Relaxed surfaces of MgRh6Ge4 (P-6m2)

Miller indices refer to the conventional cell with roughly a = 7.3 Å, c = 3.6 Å. A slab's termination, or an adsorbate's site, needn't be the most stable one. Unless it was free, the lattice is the bulk crystal's, which may come from another functional.

A (10-10) slab (8 Ge, 2 Mg and 12 Rh atoms), relaxed in RPBE with the first 11 atoms held:
22
Lattice="3.7325 0 0 0 7.3184 0 0 0 26.5848" pbc="T T F"
Rh 0 1.456 10.555
Rh 0 5.862 10.555
Rh 1.866 3.659 11.06
Ge 1.866 1.508 12.266
Ge 1.866 5.81 12.266
Rh 0 0 13.077
Mg 0 3.659 13.508
Rh 1.866 1.54 14.732
Rh 1.866 5.779 14.732
Ge 0 0 15.621
Ge 1.866 3.659 15.992
Mg 0 0 7.623
Rh 1.866 2.116 8.435
Rh 1.866 5.203 8.435
Ge 0 3.659 9.164
Ge 1.866 0 9.722
Rh 0 2.204 16.88
Rh 0 5.114 16.88
Rh 1.866 0 17.326
Ge 1.866 2.105 18.618
Ge 1.866 5.213 18.618
Rh 0 3.659 19.317

A (10-10) slab (8 Ge, 2 Mg and 12 Rh atoms), relaxed in RPBE with the first 15 atoms held:
22
Lattice="3.7325 0 0 0 7.3184 0 0 0 26.5848" pbc="T T F"
Rh 0 3.659 6.018
Ge 1.866 2.105 6.717
Ge 1.866 5.213 6.717
Rh 1.866 0 8.008
Rh 0 2.204 8.455
Rh 0 5.114 8.455
Ge 1.866 3.659 9.343
Ge 0 0 9.714
Rh 1.866 1.54 10.603
Rh 1.866 5.779 10.603
Mg 0 3.659 11.827
Rh 0 0 12.258
Ge 1.866 1.508 13.069
Ge 1.866 5.81 13.069
Rh 1.866 3.659 14.274
Rh 0 1.473 14.759
Rh 0 5.845 14.759
Ge 1.866 0 15.599
Ge 0 3.659 16.171
Rh 1.866 2.111 16.886
Rh 1.866 5.207 16.886
Mg 0 0 17.696

A (10-10) slab with N added as an adsorbate (16 Ge, 4 Mg, 1 N and 24 Rh atoms), relaxed in RPBE with the first 30 atoms held:
45
Lattice="-7.4649 0 0 -3.7325 -7.3184 0 0 0 26.5848" pbc="T T F"
Rh -7.465 -3.659 6.018
Rh -3.732 -3.659 6.018
Ge -9.331 -5.213 6.717
Ge -5.599 -5.213 6.717
Ge -5.599 -2.105 6.717
Ge -1.866 -2.105 6.717
Rh -5.599 0 8.008
Rh -1.866 0 8.008
Rh -7.465 -5.114 8.455
Rh -3.732 -5.114 8.455
Rh -7.465 -2.204 8.455
Rh -3.732 -2.204 8.455
Ge -5.599 -3.659 9.343
Ge -1.866 -3.659 9.343
Ge -3.732 0 9.714
Ge 0 0 9.714
Rh -9.331 -5.779 10.603
Rh -5.599 -5.779 10.603
Rh -5.599 -1.54 10.603
Rh -1.866 -1.54 10.603
Mg -7.465 -3.659 11.827
Mg -3.732 -3.659 11.827
Rh -3.732 0 12.258
Rh 0 0 12.258
Ge -9.331 -5.81 13.069
Ge -5.599 -5.81 13.069
Ge -5.599 -1.508 13.069
Ge -1.866 -1.508 13.069
Rh -5.599 -3.659 14.274
Rh -1.866 -3.659 14.274
Rh -7.468 -5.846 14.775
Rh -3.73 -5.846 14.775
Rh -7.462 -1.473 14.775
Rh -3.735 -1.473 14.775
Ge -5.599 0 15.558
Ge -1.866 0 15.606
Ge -7.465 -3.659 16.169
Ge -3.733 -3.659 16.169
Rh -9.331 -5.205 16.939
Rh -5.599 -5.169 16.889
Rh -5.599 -2.113 16.939
Rh -1.866 -2.15 16.889
N -5.599 0 17.632
Mg -3.547 0 17.767
Mg -0.186 0 17.767

A (10-10) slab with N added as an adsorbate (16 Ge, 4 Mg, 1 N and 24 Rh atoms), relaxed in RPBE with the first 30 atoms held:
45
Lattice="-7.4649 0 0 -3.7325 -7.3184 0 0 0 26.5848" pbc="T T F"
Rh -7.465 -3.659 6.018
Rh -3.732 -3.659 6.018
Ge -9.331 -5.213 6.717
Ge -5.599 -5.213 6.717
Ge -5.599 -2.105 6.717
Ge -1.866 -2.105 6.717
Rh -5.599 0 8.008
Rh -1.866 0 8.008
Rh -7.465 -5.114 8.455
Rh -3.732 -5.114 8.455
Rh -7.465 -2.204 8.455
Rh -3.732 -2.204 8.455
Ge -5.599 -3.659 9.343
Ge -1.866 -3.659 9.343
Ge -3.732 0 9.714
Ge 0 0 9.714
Rh -9.331 -5.779 10.603
Rh -5.599 -5.779 10.603
Rh -5.599 -1.54 10.603
Rh -1.866 -1.54 10.603
Mg -7.465 -3.659 11.827
Mg -3.732 -3.659 11.827
Rh -3.732 0 12.258
Rh 0 0 12.258
Ge -9.331 -5.81 13.069
Ge -5.599 -5.81 13.069
Ge -5.599 -1.508 13.069
Ge -1.866 -1.508 13.069
Rh -5.599 -3.659 14.274
Rh -1.866 -3.659 14.274
Rh -3.732 -5.863 14.718
Rh -7.465 -1.498 14.757
Rh -3.732 -1.424 14.766
Rh -7.465 -5.85 14.908
Ge -5.661 -0.022 15.675
Ge -1.804 -0.022 15.675
Ge -3.732 -3.627 15.947
Ge -7.465 -3.714 16.169
Rh -5.592 -2.235 16.85
Rh -1.873 -2.235 16.85
Rh -9.78 -5.376 17.228
Rh -5.15 -5.376 17.228
Mg -3.732 -0.182 17.676
Mg -7.465 -0.657 18.014
N -3.732 -5.894 18.323

A (10-10) slab (16 Ge, 4 Mg and 24 Rh atoms), relaxed in RPBE with the first 30 atoms held:
44
Lattice="-7.4649 0 0 -3.7325 -7.3184 0 0 0 26.5848" pbc="T T F"
Rh -7.465 -3.659 6.018
Rh -3.732 -3.659 6.018
Ge -9.331 -5.213 6.717
Ge -5.599 -5.213 6.717
Ge -5.599 -2.105 6.717
Ge -1.866 -2.105 6.717
Rh -5.599 0 8.008
Rh -1.866 0 8.008
Rh -7.465 -5.114 8.455
Rh -3.732 -5.114 8.455
Rh -7.465 -2.204 8.455
Rh -3.732 -2.204 8.455
Ge -5.599 -3.659 9.343
Ge -1.866 -3.659 9.343
Ge -3.732 0 9.714
Ge 0 0 9.714
Rh -9.331 -5.779 10.603
Rh -5.599 -5.779 10.603
Rh -5.599 -1.54 10.603
Rh -1.866 -1.54 10.603
Mg -7.465 -3.659 11.827
Mg -3.732 -3.659 11.827
Rh -3.732 0 12.258
Rh 0 0 12.258
Ge -9.331 -5.81 13.069
Ge -5.599 -5.81 13.069
Ge -5.599 -1.508 13.069
Ge -1.866 -1.508 13.069
Rh -5.599 -3.659 14.274
Rh -1.866 -3.659 14.274
Rh -7.465 -5.851 14.762
Rh -3.732 -5.851 14.757
Rh -7.465 -1.481 14.756
Rh -3.732 -1.476 14.761
Ge -5.602 -0.008 15.602
Ge -1.863 -0.008 15.602
Ge -7.465 -3.676 16.173
Ge -3.732 -3.667 16.167
Rh -9.338 -5.218 16.892
Rh -5.592 -5.218 16.892
Rh -5.603 -2.126 16.884
Rh -1.862 -2.126 16.884
Mg -7.465 -0.028 17.715
Mg -3.732 -0.019 17.7

A (10-10) slab with O added as an adsorbate (16 Ge, 4 Mg, 1 O and 24 Rh atoms), relaxed in RPBE with the first 30 atoms held:
45
Lattice="-7.4649 0 0 -3.7325 -7.3184 0 0 0 26.5848" pbc="T T F"
Rh -7.465 -3.659 6.018
Rh -3.732 -3.659 6.018
Ge -9.331 -5.213 6.717
Ge -5.599 -5.213 6.717
Ge -5.599 -2.105 6.717
Ge -1.866 -2.105 6.717
Rh -5.599 0 8.008
Rh -1.866 0 8.008
Rh -7.465 -5.114 8.455
Rh -3.732 -5.114 8.455
Rh -7.465 -2.204 8.455
Rh -3.732 -2.204 8.455
Ge -5.599 -3.659 9.343
Ge -1.866 -3.659 9.343
Ge -3.732 0 9.714
Ge 0 0 9.714
Rh -9.331 -5.779 10.603
Rh -5.599 -5.779 10.603
Rh -5.599 -1.54 10.603
Rh -1.866 -1.54 10.603
Mg -7.465 -3.659 11.827
Mg -3.732 -3.659 11.827
Rh -3.732 0 12.258
Rh 0 0 12.258
Ge -9.331 -5.81 13.069
Ge -5.599 -5.81 13.069
Ge -5.599 -1.508 13.069
Ge -1.866 -1.508 13.069
Rh -5.599 -3.659 14.274
Rh -1.866 -3.659 14.274
Rh -7.492 -5.866 14.761
Rh -3.705 -5.866 14.761
Rh -7.464 -1.471 14.772
Rh -3.734 -1.471 14.772
Ge -5.599 -7.301 15.546
Ge -5.599 -0.022 15.716
Ge -7.49 -3.662 16.132
Ge -3.708 -3.662 16.132
Rh -5.599 -5.109 16.767
Rh -9.331 -5.232 16.936
Rh -5.599 -2.154 16.906
Rh -1.866 -2.178 16.955
Mg -7.294 -7.203 17.865
Mg -3.904 -7.203 17.865
O -1.866 -0.737 18.457

A (10-10) slab with O added as an adsorbate (16 Ge, 4 Mg, 1 O and 24 Rh atoms), relaxed in RPBE with the first 30 atoms held:
45
Lattice="-7.4649 0 0 -3.7325 -7.3184 0 0 0 26.5848" pbc="T T F"
Rh -7.465 -3.659 6.018
Rh -3.732 -3.659 6.018
Ge -9.331 -5.213 6.717
Ge -5.599 -5.213 6.717
Ge -5.599 -2.105 6.717
Ge -1.866 -2.105 6.717
Rh -5.599 0 8.008
Rh -1.866 0 8.008
Rh -7.465 -5.114 8.455
Rh -3.732 -5.114 8.455
Rh -7.465 -2.204 8.455
Rh -3.732 -2.204 8.455
Ge -5.599 -3.659 9.343
Ge -1.866 -3.659 9.343
Ge -3.732 0 9.714
Ge 0 0 9.714
Rh -9.331 -5.779 10.603
Rh -5.599 -5.779 10.603
Rh -5.599 -1.54 10.603
Rh -1.866 -1.54 10.603
Mg -7.465 -3.659 11.827
Mg -3.732 -3.659 11.827
Rh -3.732 0 12.258
Rh 0 0 12.258
Ge -9.331 -5.81 13.069
Ge -5.599 -5.81 13.069
Ge -5.599 -1.508 13.069
Ge -1.866 -1.508 13.069
Rh -5.599 -3.659 14.274
Rh -1.866 -3.659 14.274
Rh -7.459 -5.85 14.766
Rh -3.738 -5.85 14.766
Rh -7.471 -1.469 14.766
Rh -3.727 -1.469 14.766
Ge -5.599 0 15.539
Ge -1.866 0 15.635
Ge -7.465 -3.659 16.154
Ge -3.732 -3.659 16.154
Rh -9.331 -5.156 16.886
Rh -5.599 -5.215 16.898
Rh -5.599 -2.163 16.886
Rh -1.866 -2.103 16.898
Mg -3.673 0 17.818
Mg -0.059 0 17.818
O -5.599 0 18.143
